Relaxed surfaces of Gd2Ni2In (Cmmm)

Miller indices refer to the conventional cell with roughly a = 3.9 Å, b = 14.2 Å, c = 3.8 Å. A slab's termination, or an adsorbate's site, needn't be the most stable one. Unless it was free, the lattice is the bulk crystal's, which may come from another functional.

A (100) slab (20 Gd, 10 In and 20 Ni atoms), relaxed in RPBE:
50
Lattice="7.5674 0 0 0 14.525 0 0 0 23.3518" pbc="T T F"
In 1.892 7.262 7.621
In 5.676 7.262 7.621
Gd 0 2.242 7.77
Gd 3.784 2.242 7.77
Ni 1.892 4.536 7.784
Ni 5.676 4.536 7.784
Ni 1.892 9.989 7.784
Ni 5.676 9.989 7.784
Gd 0 12.283 7.77
Gd 3.784 12.283 7.77
In 1.892 0 9.456
In 5.676 0 9.456
Ni 1.892 2.885 9.644
Ni 5.676 2.885 9.644
Ni 1.892 11.64 9.644
Ni 5.676 11.64 9.644
Gd 0 5.239 9.702
Gd 3.784 5.239 9.702
Gd 0 9.286 9.702
Gd 3.784 9.286 9.702
Gd 0 1.942 11.676
Gd 3.784 1.942 11.676
Ni 1.892 4.323 11.676
Ni 5.676 4.323 11.676
In 1.892 7.262 11.676
In 5.676 7.262 11.676
Ni 1.892 10.202 11.676
Ni 5.676 10.202 11.676
Gd 0 12.583 11.676
Gd 3.784 12.583 11.676
Gd 0 5.239 13.649
Gd 3.784 5.239 13.649
Gd 0 9.286 13.649
Gd 3.784 9.286 13.649
Ni 1.892 2.885 13.707
Ni 5.676 2.885 13.707
Ni 1.892 11.64 13.707
Ni 5.676 11.64 13.707
In 1.892 0 13.896
In 5.676 0 13.896
Gd 0 2.242 15.582
Gd 3.784 2.242 15.582
Ni 1.892 4.536 15.568
Ni 5.676 4.536 15.568
Ni 1.892 9.989 15.568
Ni 5.676 9.989 15.568
Gd 0 12.283 15.582
Gd 3.784 12.283 15.582
In 1.892 7.262 15.731
In 5.676 7.262 15.731

A (100) slab with O added as an adsorbate (20 Gd, 10 In, 20 Ni and 1 O atoms), relaxed in RPBE with the first 30 atoms held:
51
Lattice="7.5674 0 0 0 14.525 0 0 0 23.3518" pbc="T T F"
In 1.892 7.262 6.371
In 5.676 7.262 6.371
Gd 0 2.242 6.52
Gd 3.784 2.242 6.52
Ni 1.892 4.536 6.534
Ni 5.676 4.536 6.534
Ni 1.892 9.989 6.534
Ni 5.676 9.989 6.534
Gd 0 12.283 6.52
Gd 3.784 12.283 6.52
In 1.892 0 8.206
In 5.676 0 8.206
Ni 1.892 2.885 8.394
Ni 5.676 2.885 8.394
Ni 1.892 11.64 8.394
Ni 5.676 11.64 8.394
Gd 0 5.239 8.452
Gd 3.784 5.239 8.452
Gd 0 9.286 8.452
Gd 3.784 9.286 8.452
Gd 0 1.942 10.426
Gd 3.784 1.942 10.426
Ni 1.892 4.323 10.426
Ni 5.676 4.323 10.426
In 1.892 7.262 10.426
In 5.676 7.262 10.426
Ni 1.892 10.202 10.426
Ni 5.676 10.202 10.426
Gd 0 12.583 10.426
Gd 3.784 12.583 10.426
Ni 1.892 2.847 12.371
Gd 0.026 5.197 12.418
Gd 3.758 5.198 12.419
Gd 0.001 9.279 12.381
Gd 3.782 9.279 12.381
Ni 5.675 11.65 12.45
Ni 5.675 2.902 12.465
Ni 1.892 11.633 12.457
In 5.675 0.009 12.642
In 1.893 14.515 12.598
Ni 5.676 4.513 14.3
Ni 1.892 9.96 14.29
Ni 5.676 9.984 14.295
Gd 3.785 12.289 14.315
Gd 7.566 12.29 14.315
In 1.891 7.222 14.374
In 5.677 7.25 14.437
Gd 0.103 2.159 14.467
Gd 3.68 2.16 14.468
Ni 1.891 4.575 14.495
O 1.892 2.861 15.452

A (100) slab with O added as an adsorbate (20 Gd, 10 In, 20 Ni and 1 O atoms, net moment 0.3 μB), relaxed in RPBE with the first 30 atoms held:
51
Lattice="7.5674 0 0 0 14.525 0 0 0 23.3518" pbc="T T F"
In 1.892 7.262 6.371
In 5.676 7.262 6.371
Gd 0 2.242 6.52
Gd 3.784 2.242 6.52
Ni 1.892 4.536 6.534
Ni 5.676 4.536 6.534
Ni 1.892 9.989 6.534
Ni 5.676 9.989 6.534
Gd 0 12.283 6.52
Gd 3.784 12.283 6.52
In 1.892 0 8.206
In 5.676 0 8.206
Ni 1.892 2.885 8.394
Ni 5.676 2.885 8.394
Ni 1.892 11.64 8.394
Ni 5.676 11.64 8.394
Gd 0 5.239 8.452
Gd 3.784 5.239 8.452
Gd 0 9.286 8.452
Gd 3.784 9.286 8.452
Gd 0 1.942 10.426
Gd 3.784 1.942 10.426
Ni 1.892 4.323 10.426
Ni 5.676 4.323 10.426
In 1.892 7.262 10.426
In 5.676 7.262 10.426
Ni 1.892 10.202 10.426
Ni 5.676 10.202 10.426
Gd 0 12.583 10.426
Gd 3.784 12.583 10.426
In 1.984 0 12.427
In 5.584 0 12.427
Gd 0 5.175 12.432
Gd 3.784 5.217 12.394
Gd 0 9.348 12.432
Gd 3.784 9.309 12.397
Ni 1.884 2.827 12.486
Ni 5.683 2.827 12.486
Ni 1.883 11.698 12.487
Ni 5.685 11.698 12.487
Gd 3.784 2.236 14.324
Ni 1.923 4.506 14.309
Ni 5.644 4.506 14.309
Ni 1.922 10.022 14.314
Ni 5.646 10.022 14.314
Gd 3.784 12.282 14.323
In 1.881 7.264 14.45
In 5.687 7.264 14.45
Gd 0 1.888 14.489
Gd 0 12.639 14.486
O 0 0.001 15.429
